Relaxed structures from a DFT study of C on O's site next to N on O's site in ZrO2 (P21/c)

They can include metastable forms and reference structures, such as a clean host or a free molecule. Learned potentials proposed many of the starting structures, and made any amorphous part.

A periodic cell (CNO94Zr48, charge +3), relaxed in r2SCAN:
144
Lattice="-4.2817 -10.4501 -5.2588 4.2817 -10.4501 5.2588 -11.1779 5.2251 5.2588" pbc="T T T"
Zr -3.38 -10.215 -3.73
O -4.964 -9.11 -2.767
O -4.464 -11.804 -2.529
O -4.472 -6.575 -2.522
O -2.659 -14.872 -1.761
O -7.804 -9.619 -1.797
O -2.643 -9.576 -1.832
O -2.598 -4.222 -1.839
Zr -6.048 -10.659 -1.53
Zr -6.093 -5.491 -1.55
Zr -3.814 -13.287 -1.083
Zr -8.982 -8.069 -1.101
Zr -3.813 -8.043 -1.099
O -2.036 -17.589 -0.916
O -7.209 -12.193 -0.839
O -2.078 -12.217 -0.838
O -12.409 -6.975 -0.814
O -7.237 -7.006 -0.84
O -2.086 -6.94 -0.795
O -0.177 -19.626 -0.142
O -5.395 -14.425 -0.101
O -0.239 -14.399 -0.117
O -10.564 -9.183 -0.103
O -5.373 -9.182 -0.121
O -0.244 -9.2 -0.109
O -10.567 -3.955 -0.104
O -5.428 -3.995 -0.125
O -0.274 -3.957 -0.091
O -4.893 -11.714 0.104
O -10.074 -6.497 0.112
O -4.914 -6.5 0.107
O -3.046 -3.436 0.72
O -3.104 -13.901 0.848
O -8.223 -8.711 0.815
O -3.034 -8.704 0.82
O -13.369 -3.457 0.838
O -8.241 -3.487 0.815
Zr -1.335 -18.078 1.106
Zr -1.368 -12.87 1.082
Zr -6.461 -12.823 1.099
Zr -11.639 -7.629 1.105
Zr -6.492 -7.621 1.099
Zr -1.323 -7.617 1.113
Zr -11.63 -2.386 1.128
Zr -6.531 -2.393 1.117
Zr -1.314 -2.468 1.205
Zr 0.862 -10.323 1.433
Zr -4.273 -15.453 1.549
Zr 0.901 -15.447 1.516
Zr -9.395 -10.231 1.523
Zr -4.239 -10.223 1.515
Zr -9.412 -5.013 1.529
Zr -4.253 -5.016 1.516
Zr 0.911 -5.034 1.545
Zr -4.263 0.218 1.552
O -2.5 -16.509 1.753
O -7.667 -11.326 1.815
O -2.486 -11.279 1.786
O -12.854 -6.097 1.787
O -7.68 -6.105 1.816
O -2.513 -6.079 1.799
O -7.688 -0.875 1.825
O -2.514 -0.885 1.772
O -0.714 -14.374 2.51
O -5.846 -14.318 2.53
O -10.992 -9.128 2.523
O -5.813 -9.093 2.514
O -10.987 -3.884 2.527
O -5.821 -3.873 2.494
O -0.676 -3.876 2.545
O -5.848 1.331 2.535
O -0.453 -9.134 2.57
O -5.35 -17.027 2.746
O -0.221 -11.859 2.701
O -10.497 -11.806 2.73
O -5.327 -11.779 2.739
O -10.523 -6.581 2.73
O -5.333 -6.551 2.729
O -5.354 -1.334 2.739
O -0.226 -6.562 2.767
O -10.513 -1.349 2.765
O -8.638 -9.563 3.436
O -3.478 -9.558 3.442
O -3.492 -4.322 3.402
O -8.693 -14.831 3.451
O -3.527 -14.829 3.453
O -8.662 -4.346 3.456
O -8.668 0.834 3.472
Zr -6.926 -15.893 3.75
Zr -12.07 -10.678 3.724
Zr -6.899 -10.651 3.719
Zr -1.802 -10.683 3.731
Zr -12.098 -5.448 3.7
Zr -6.921 -5.427 3.72
Zr -1.805 -5.436 3.742
Zr -12.09 -0.211 3.737
Zr -6.919 -0.226 3.744
Zr 0.296 -13.376 4.129
Zr -9.835 -8.069 4.139
Zr -4.687 -8.042 4.148
Zr -4.678 -2.803 4.131
Zr -4.707 -13.286 4.156
Zr -9.772 -13.218 4.169
N 1.519 -10.121 4.157
Zr -9.852 -2.84 4.165
Zr -9.811 2.333 4.171
Zr 0.397 -7.953 4.258
O -2.961 -12.207 4.421
C 1.521 -11.269 4.412
O -2.957 -6.963 4.448
O -8.084 -12.166 4.459
O -8.141 -6.909 4.491
O -8.121 -1.763 4.459
O -6.272 -9.16 5.144
O -6.238 -3.942 5.12
O -1.126 -9.2 5.162
O -10.941 -6.495 5.344
O -5.78 -6.483 5.348
O -11.123 3.914 5.275
O -10.95 -11.699 5.358
O -5.776 -11.707 5.379
O -0.678 -11.749 5.374
O -0.63 -6.509 5.37
O -10.929 -1.282 5.395
O -5.779 -1.264 5.36
O -3.903 -3.466 6.045
O -9.086 -8.7 6.06
O -3.955 -8.702 6.092
O -9.126 1.751 6.105
O 1.137 -8.588 6.196
O -9.082 -3.553 6.173
Zr -7.35 -7.636 6.333
Zr -7.358 -2.38 6.331
Zr -2.221 -7.649 6.383
Zr -5.019 -4.994 6.699
Zr -5.131 -10.236 6.788
O -3.344 -6.072 7.049
O -8.559 -11.31 7.093
O -8.534 -0.86 7.054
O -8.534 -6.103 7.251
O -6.646 -3.879 7.728
O -6.702 -9.101 7.782
O -6.091 -6.602 7.953
Zr -7.398 -5.365 8.858

A periodic cell (CNO94Zr48, charge +2, net moment 1 μB), relaxed in r2SCAN:
144
Lattice="-4.2817 -10.4501 -5.2588 4.2817 -10.4501 5.2588 -11.1779 5.2251 5.2588" pbc="T T T"
Zr -3.367 -10.212 -3.721
O -4.96 -9.105 -2.755
O -4.466 -11.798 -2.518
O -4.471 -6.57 -2.517
O -2.659 -14.862 -1.765
O -7.802 -9.617 -1.805
O -2.636 -9.575 -1.819
O -2.599 -4.225 -1.836
Zr -6.052 -10.658 -1.53
Zr -6.08 -5.472 -1.544
Zr -3.815 -13.285 -1.084
Zr -8.975 -8.07 -1.106
Zr -3.812 -8.041 -1.097
O -2.038 -17.569 -0.902
O -7.216 -12.195 -0.838
O -2.077 -12.212 -0.836
O -12.397 -6.977 -0.816
O -7.232 -7 -0.843
O -2.085 -6.942 -0.803
O -0.175 -19.62 -0.114
O -5.395 -14.429 -0.107
O -0.242 -14.399 -0.115
O -10.557 -9.184 -0.106
O -5.378 -9.18 -0.12
O -0.24 -9.198 -0.11
O -10.569 -3.957 -0.107
O -5.419 -3.977 -0.117
O -0.27 -3.941 -0.105
O -4.902 -11.715 0.107
O -10.069 -6.496 0.111
O -4.912 -6.49 0.108
O -3.035 -3.426 0.729
O -3.103 -13.906 0.845
O -8.221 -8.708 0.814
O -3.043 -8.698 0.824
O -13.363 -3.458 0.84
O -8.246 -3.487 0.814
Zr -1.334 -18.076 1.108
Zr -1.367 -12.864 1.086
Zr -6.471 -12.83 1.098
Zr -11.637 -7.627 1.104
Zr -6.491 -7.615 1.098
Zr -1.318 -7.619 1.112
Zr -11.63 -2.384 1.125
Zr -6.533 -2.392 1.118
Zr -1.297 -2.439 1.185
Zr -4.269 -15.462 1.54
Zr 0.899 -15.438 1.522
Zr 0.881 -10.323 1.462
Zr -9.399 -10.232 1.523
Zr -4.245 -10.222 1.517
Zr -9.413 -5.011 1.528
Zr -4.244 -5.002 1.517
Zr 0.912 -5.027 1.542
Zr -4.264 0.21 1.528
O -2.5 -16.513 1.76
O -7.67 -11.326 1.81
O -2.508 -11.287 1.787
O -12.839 -6.094 1.795
O -7.675 -6.094 1.807
O -2.507 -6.076 1.796
O -7.691 -0.877 1.828
O -2.507 -0.877 1.767
O -0.71 -14.362 2.513
O -5.843 -14.323 2.523
O -10.991 -9.121 2.522
O -5.821 -9.092 2.512
O -0.506 -9.126 2.546
O -10.985 -3.882 2.526
O -5.821 -3.874 2.501
O -0.673 -3.868 2.533
O -5.842 1.331 2.528
O -5.35 -17.027 2.742
O -0.246 -11.851 2.691
O -10.497 -11.795 2.739
O -5.338 -11.783 2.738
O -10.514 -6.579 2.734
O -5.331 -6.551 2.728
O -5.352 -1.338 2.746
O -0.215 -6.571 2.762
O -10.512 -1.348 2.763
O -8.644 -9.573 3.436
O -3.487 -9.56 3.442
O -3.487 -4.324 3.405
O -8.688 -14.825 3.457
O -3.526 -14.829 3.451
O -8.664 -4.352 3.464
O -8.662 0.84 3.467
Zr -6.928 -15.894 3.743
Zr -12.075 -10.678 3.731
Zr -6.905 -10.654 3.721
Zr -1.799 -10.679 3.732
Zr -12.086 -5.446 3.711
Zr -6.92 -5.432 3.721
Zr -1.791 -5.447 3.737
Zr -12.091 -0.205 3.733
Zr -6.918 -0.229 3.744
Zr 0.326 -13.33 4.145
N 1.494 -10.132 4.057
Zr -9.832 -8.07 4.14
Zr -4.69 -8.043 4.149
Zr -4.682 -2.813 4.14
Zr -4.708 -13.288 4.152
Zr -9.788 -13.228 4.166
Zr 0.417 -8.015 4.236
Zr -9.849 -2.836 4.17
Zr -9.811 2.345 4.16
C 1.63 -11.318 4.347
O -2.976 -12.204 4.417
O -2.959 -6.958 4.446
O -8.089 -12.171 4.454
O -8.119 -6.942 4.454
O -8.118 -1.763 4.459
O -6.266 -9.168 5.138
O -6.25 -3.946 5.128
O -1.147 -9.188 5.161
O -11.036 3.923 5.326
O -10.948 -11.698 5.366
O -5.779 -11.71 5.378
O -0.72 -11.733 5.388
O -10.932 -6.492 5.351
O -5.778 -6.483 5.351
O -0.62 -6.522 5.364
O -10.932 -1.269 5.389
O -5.781 -1.267 5.367
O -9.087 -8.7 6.058
O -3.954 -8.701 6.089
O -3.916 -3.474 6.054
O -9.116 1.748 6.101
O 1.151 -8.614 6.175
O -9.106 -3.516 6.18
Zr -7.351 -7.624 6.339
Zr -2.218 -7.641 6.377
Zr -7.361 -2.387 6.351
Zr -5.058 -4.996 6.729
Zr -5.13 -10.233 6.785
O -8.558 -11.307 7.089
O -8.51 -6.083 7.148
O -3.361 -6.075 7.055
O -8.533 -0.853 7.059
O -6.667 -3.866 7.743
O -6.699 -9.107 7.775
O -6.12 -6.606 7.965
Zr -7.474 -5.383 8.934

A periodic cell (CNO94Zr48, charge +1), relaxed in r2SCAN:
144
Lattice="-4.2817 -10.4501 -5.2588 4.2817 -10.4501 5.2588 -11.1779 5.2251 5.2588" pbc="T T T"
Zr -3.377 -10.216 -3.728
O -4.958 -9.105 -2.749
O -4.469 -11.793 -2.511
O -4.465 -6.566 -2.509
O -2.66 -14.847 -1.777
O -7.793 -9.599 -1.813
O -2.631 -9.569 -1.826
O -2.589 -4.217 -1.837
Zr -6.061 -10.664 -1.512
Zr -6.073 -5.467 -1.535
Zr -3.822 -13.286 -1.086
Zr -8.969 -8.077 -1.109
Zr -3.81 -8.047 -1.092
O -2.043 -17.527 -0.862
O -7.233 -12.185 -0.798
O -2.089 -12.203 -0.829
O -12.406 -6.97 -0.813
O -7.232 -6.992 -0.83
O -2.091 -6.933 -0.795
O -0.191 -19.616 -0.113
O -5.394 -14.433 -0.109
O -0.245 -14.402 -0.116
O -10.555 -9.183 -0.108
O -5.372 -9.178 -0.108
O -0.239 -9.194 -0.131
O -10.565 -3.954 -0.113
O -5.402 -3.977 -0.117
O -0.272 -3.937 -0.112
O -4.905 -11.721 0.119
O -10.073 -6.497 0.111
O -4.909 -6.495 0.117
O -3.027 -3.461 0.74
O -3.094 -13.923 0.838
O -8.216 -8.719 0.813
O -3.029 -8.714 0.817
O -13.367 -3.467 0.833
O -8.242 -3.496 0.81
Zr -1.317 -18.062 1.11
Zr -1.364 -12.862 1.092
Zr -6.478 -12.838 1.108
Zr -11.643 -7.63 1.099
Zr -6.487 -7.62 1.103
Zr -1.308 -7.621 1.113
Zr -11.636 -2.384 1.118
Zr -6.534 -2.396 1.12
Zr -1.319 -2.411 1.178
Zr 0.896 -10.313 1.426
Zr -4.267 -15.476 1.528
Zr 0.901 -15.43 1.527
Zr -9.403 -10.234 1.526
Zr -4.232 -10.226 1.532
Zr -9.416 -5.015 1.522
Zr -4.235 -5.006 1.526
Zr 0.902 -5.025 1.542
Zr -4.257 0.191 1.495
O -2.504 -16.53 1.783
O -7.677 -11.335 1.824
O -2.506 -11.304 1.804
O -12.845 -6.1 1.797
O -7.677 -6.1 1.807
O -2.511 -6.101 1.812
O -7.695 -0.879 1.828
O -2.538 -0.921 1.864
O -0.702 -14.357 2.518
O -5.836 -14.332 2.519
O -0.507 -9.154 2.526
O -10.99 -9.117 2.517
O -5.817 -9.102 2.517
O -10.984 -3.883 2.513
O -5.819 -3.886 2.502
O -0.677 -3.866 2.523
O -5.831 1.324 2.528
O -5.352 -17.029 2.747
O -10.501 -11.79 2.744
O -5.341 -11.788 2.745
O -0.221 -11.85 2.685
O -10.516 -6.579 2.728
O -5.336 -6.561 2.735
O -5.356 -1.347 2.748
O -0.208 -6.605 2.757
O -10.515 -1.346 2.758
O -3.517 -14.827 3.45
O -8.646 -9.573 3.437
O -3.467 -9.553 3.44
O -3.473 -4.325 3.409
O -8.682 -14.812 3.456
O -8.664 -4.354 3.455
O -8.662 0.853 3.463
Zr -6.931 -15.894 3.74
Zr -12.09 -10.688 3.739
Zr -6.908 -10.66 3.727
Zr -1.743 -10.672 3.745
Zr -1.763 -5.476 3.743
Zr -12.091 -5.449 3.704
Zr -6.921 -5.439 3.722
Zr -12.089 -0.204 3.734
Zr -6.916 -0.225 3.738
Zr -4.692 -13.287 4.149
Zr -9.837 -8.073 4.136
Zr -4.677 -2.828 4.145
Zr 0.356 -13.309 4.163
Zr -9.805 -13.241 4.161
C 1.324 -10.33 4.225
Zr 0.46 -8.151 4.233
Zr -4.68 -8.053 4.155
Zr -9.844 -2.831 4.155
Zr -9.829 2.36 4.157
O -2.971 -12.195 4.424
O -8.123 -6.947 4.445
O -8.116 -1.756 4.45
O -8.1 -12.172 4.457
N 1.785 -11.497 4.459
O -2.976 -6.937 4.463
O -6.272 -9.169 5.139
O -6.256 -3.948 5.127
O -1.231 -9.157 5.187
O -10.941 -6.499 5.336
O -11.033 3.928 5.341
O -0.72 -11.765 5.395
O -10.934 -11.697 5.377
O -5.782 -11.71 5.379
O -5.788 -6.483 5.356
O -0.61 -6.534 5.372
O -10.932 -1.265 5.381
O -5.785 -1.266 5.372
O -9.09 -8.7 6.056
O -3.967 -8.693 6.094
O -9.109 -3.499 6.14
O -3.925 -3.485 6.063
O -9.115 1.741 6.093
O 1.191 -8.659 6.162
Zr -7.353 -7.616 6.343
Zr -2.211 -7.635 6.381
Zr -7.362 -2.386 6.353
Zr -5.131 -10.227 6.786
Zr -5.085 -5.001 6.75
O -8.562 -11.31 7.092
O -8.526 -6.064 7.098
O -3.381 -6.077 7.072
O -8.54 -0.858 7.065
O -6.684 -3.859 7.746
O -6.704 -9.109 7.772
O -6.167 -6.601 7.972
Zr -7.59 -5.384 8.95
